Relaxed structures from a DFT study of Sn on Ir's site in Ir (Fm-3m)

They can include metastable forms and reference structures, such as a clean host or a free molecule. Learned potentials proposed many of the starting structures, and made any amorphous part.

A periodic cell (Ir215Sn), relaxed in r2SCAN:
216
Lattice="0 11.5368 11.5368 11.5368 0 11.5368 11.5368 11.5368 0" pbc="T T T"
Sn 0 0 0
Ir 1.952 1.952 0
Ir 3.863 3.863 0
Ir 5.768 5.768 0
Ir 7.674 7.674 0
Ir 9.585 9.585 0
Ir 3.849 1.926 1.926
Ir 1.926 3.849 1.926
Ir 5.771 3.846 1.925
Ir 3.846 5.771 1.925
Ir 7.691 5.766 1.925
Ir 5.766 7.691 1.925
Ir 9.611 7.688 1.926
Ir 7.688 9.611 1.926
Ir 1.952 0 1.952
Ir 0 1.952 1.952
Ir 11.537 9.585 1.952
Ir 9.585 11.537 1.952
Ir 1.926 1.926 3.849
Ir 5.771 1.925 3.846
Ir 3.845 3.845 3.845
Ir 7.691 3.846 3.846
Ir 1.925 5.771 3.846
Ir 5.768 5.768 3.846
Ir 9.612 5.766 3.846
Ir 3.846 7.691 3.846
Ir 7.691 7.691 3.845
Ir 5.766 9.612 3.846
Ir 9.611 9.611 3.849
Ir 11.537 11.537 3.841
Ir 3.863 0 3.863
Ir 0 3.863 3.863
Ir 11.537 7.674 3.863
Ir 7.674 11.537 3.863
Ir 5.768 0 5.768
Ir 3.846 1.925 5.771
Ir 7.691 1.925 5.766
Ir 1.925 3.846 5.771
Ir 5.768 3.846 5.768
Ir 9.612 3.846 5.766
Ir 0 5.768 5.768
Ir 3.846 5.768 5.768
Ir 7.69 5.768 5.768
Ir 11.537 5.768 5.768
Ir 1.925 7.691 5.766
Ir 5.768 7.69 5.768
Ir 9.612 7.691 5.771
Ir 13.462 7.691 5.771
Ir 3.846 9.612 5.766
Ir 7.691 9.612 5.771
Ir 11.537 9.614 5.768
Ir 15.382 9.612 5.771
Ir 5.768 11.537 5.768
Ir 9.614 11.537 5.768
Ir 13.459 11.537 5.768
Ir 7.691 13.462 5.771
Ir 11.537 13.459 5.768
Ir 9.612 15.382 5.771
Ir 7.674 0 7.674
Ir 5.766 1.925 7.691
Ir 9.611 1.926 7.688
Ir 3.846 3.846 7.691
Ir 7.691 3.845 7.691
Ir 11.537 3.863 7.674
Ir 1.925 5.766 7.691
Ir 5.768 5.768 7.69
Ir 9.612 5.771 7.691
Ir 13.462 5.771 7.691
Ir 0 7.674 7.674
Ir 3.845 7.691 7.691
Ir 7.691 7.691 7.691
Ir 11.537 7.693 7.693
Ir 15.383 7.691 7.691
Ir 1.926 9.611 7.688
Ir 5.771 9.612 7.691
Ir 9.614 9.614 7.692
Ir 13.459 9.614 7.692
Ir 17.303 9.612 7.691
Ir 3.863 11.537 7.674
Ir 7.693 11.537 7.693
Ir 11.537 11.537 7.692
Ir 15.381 11.537 7.693
Ir 5.771 13.462 7.691
Ir 9.614 13.459 7.692
Ir 13.459 13.459 7.692
Ir 7.691 15.383 7.691
Ir 11.537 15.381 7.693
Ir 9.612 17.303 7.691
Ir 9.585 0 9.585
Ir 7.688 1.926 9.611
Ir 11.537 1.952 9.585
Ir 5.766 3.846 9.612
Ir 9.611 3.849 9.611
Ir 3.846 5.766 9.612
Ir 7.691 5.771 9.612
Ir 11.537 5.768 9.614
Ir 15.382 5.771 9.612
Ir 1.926 7.688 9.611
Ir 5.771 7.691 9.612
Ir 9.614 7.692 9.614
Ir 13.459 7.692 9.614
Ir 17.303 7.691 9.612
Ir 0 9.585 9.585
Ir 3.849 9.611 9.611
Ir 7.692 9.614 9.614
Ir 11.537 9.614 9.614
Ir 15.382 9.614 9.614
Ir 1.952 11.537 9.585
Ir 5.768 11.537 9.614
Ir 9.614 11.537 9.614
Ir 13.46 11.537 9.614
Ir 17.305 11.537 9.614
Ir 7.692 13.459 9.614
Ir 11.537 13.46 9.614
Ir 15.382 13.459 9.614
Ir 5.771 15.382 9.612
Ir 9.614 15.382 9.614
Ir 13.459 15.382 9.614
Ir 7.691 17.303 9.612
Ir 11.537 17.305 9.614
Ir 9.585 1.952 11.537
Ir 11.537 3.841 11.537
Ir 7.674 3.863 11.537
Ir 5.768 5.768 11.537
Ir 9.614 5.768 11.537
Ir 13.459 5.768 11.537
Ir 3.863 7.674 11.537
Ir 7.693 7.693 11.537
Ir 11.537 7.692 11.537
Ir 15.381 7.693 11.537
Ir 1.952 9.585 11.537
Ir 5.768 9.614 11.537
Ir 9.614 9.614 11.537
Ir 13.46 9.614 11.537
Ir 17.305 9.614 11.537
Ir 3.841 11.537 11.537
Ir 7.692 11.537 11.537
Ir 11.537 11.537 11.537
Ir 15.381 11.537 11.537
Ir 19.232 11.537 11.537
Ir 5.768 13.459 11.537
Ir 9.614 13.46 11.537
Ir 13.46 13.46 11.537
Ir 17.305 13.459 11.537
Ir 7.693 15.381 11.537
Ir 11.537 15.381 11.537
Ir 15.381 15.381 11.537
Ir 9.614 17.305 11.537
Ir 13.459 17.305 11.537
Ir 11.537 19.232 11.537
Ir 7.691 5.771 13.462
Ir 11.537 5.768 13.459
Ir 5.771 7.691 13.462
Ir 9.614 7.692 13.459
Ir 13.459 7.692 13.459
Ir 7.692 9.614 13.459
Ir 11.537 9.614 13.46
Ir 15.382 9.614 13.459
Ir 5.768 11.537 13.459
Ir 9.614 11.537 13.46
Ir 13.46 11.537 13.46
Ir 17.305 11.537 13.459
Ir 7.692 13.459 13.459
Ir 11.537 13.46 13.46
Ir 15.382 13.459 13.459
Ir 19.225 13.462 13.462
Ir 9.614 15.382 13.459
Ir 13.459 15.382 13.459
Ir 17.303 15.382 13.462
Ir 21.148 15.386 13.462
Ir 11.537 17.305 13.459
Ir 15.382 17.303 13.462
Ir 13.462 19.225 13.462
Ir 15.386 21.148 13.462
Ir 9.612 5.771 15.382
Ir 7.691 7.691 15.383
Ir 11.537 7.693 15.381
Ir 5.771 9.612 15.382
Ir 9.614 9.614 15.382
Ir 13.459 9.614 15.382
Ir 7.693 11.537 15.381
Ir 11.537 11.537 15.381
Ir 15.381 11.537 15.381
Ir 9.614 13.459 15.382
Ir 13.459 13.459 15.382
Ir 17.303 13.462 15.382
Ir 21.148 13.462 15.386
Ir 11.537 15.381 15.381
Ir 15.383 15.383 15.383
Ir 19.228 15.382 15.382
Ir 13.462 17.303 15.382
Ir 17.305 17.305 15.383
Ir 15.382 19.228 15.382
Ir 13.462 21.148 15.386
Ir 9.612 7.691 17.303
Ir 7.691 9.612 17.303
Ir 11.537 9.614 17.305
Ir 9.614 11.537 17.305
Ir 13.459 11.537 17.305
Ir 11.537 13.459 17.305
Ir 15.382 13.462 17.303
Ir 13.462 15.382 17.303
Ir 17.305 15.383 17.305
Ir 15.383 17.305 17.305
Ir 19.227 17.305 17.305
Ir 17.305 19.227 17.305
Ir 11.537 11.537 19.232
Ir 13.462 13.462 19.225
Ir 15.382 15.382 19.228
Ir 17.305 17.305 19.227
Ir 19.228 19.228 19.228
Ir 21.148 21.148 19.225
Ir 15.386 13.462 21.148
Ir 13.462 15.386 21.148
Ir 21.148 19.225 21.148
Ir 19.225 21.148 21.148
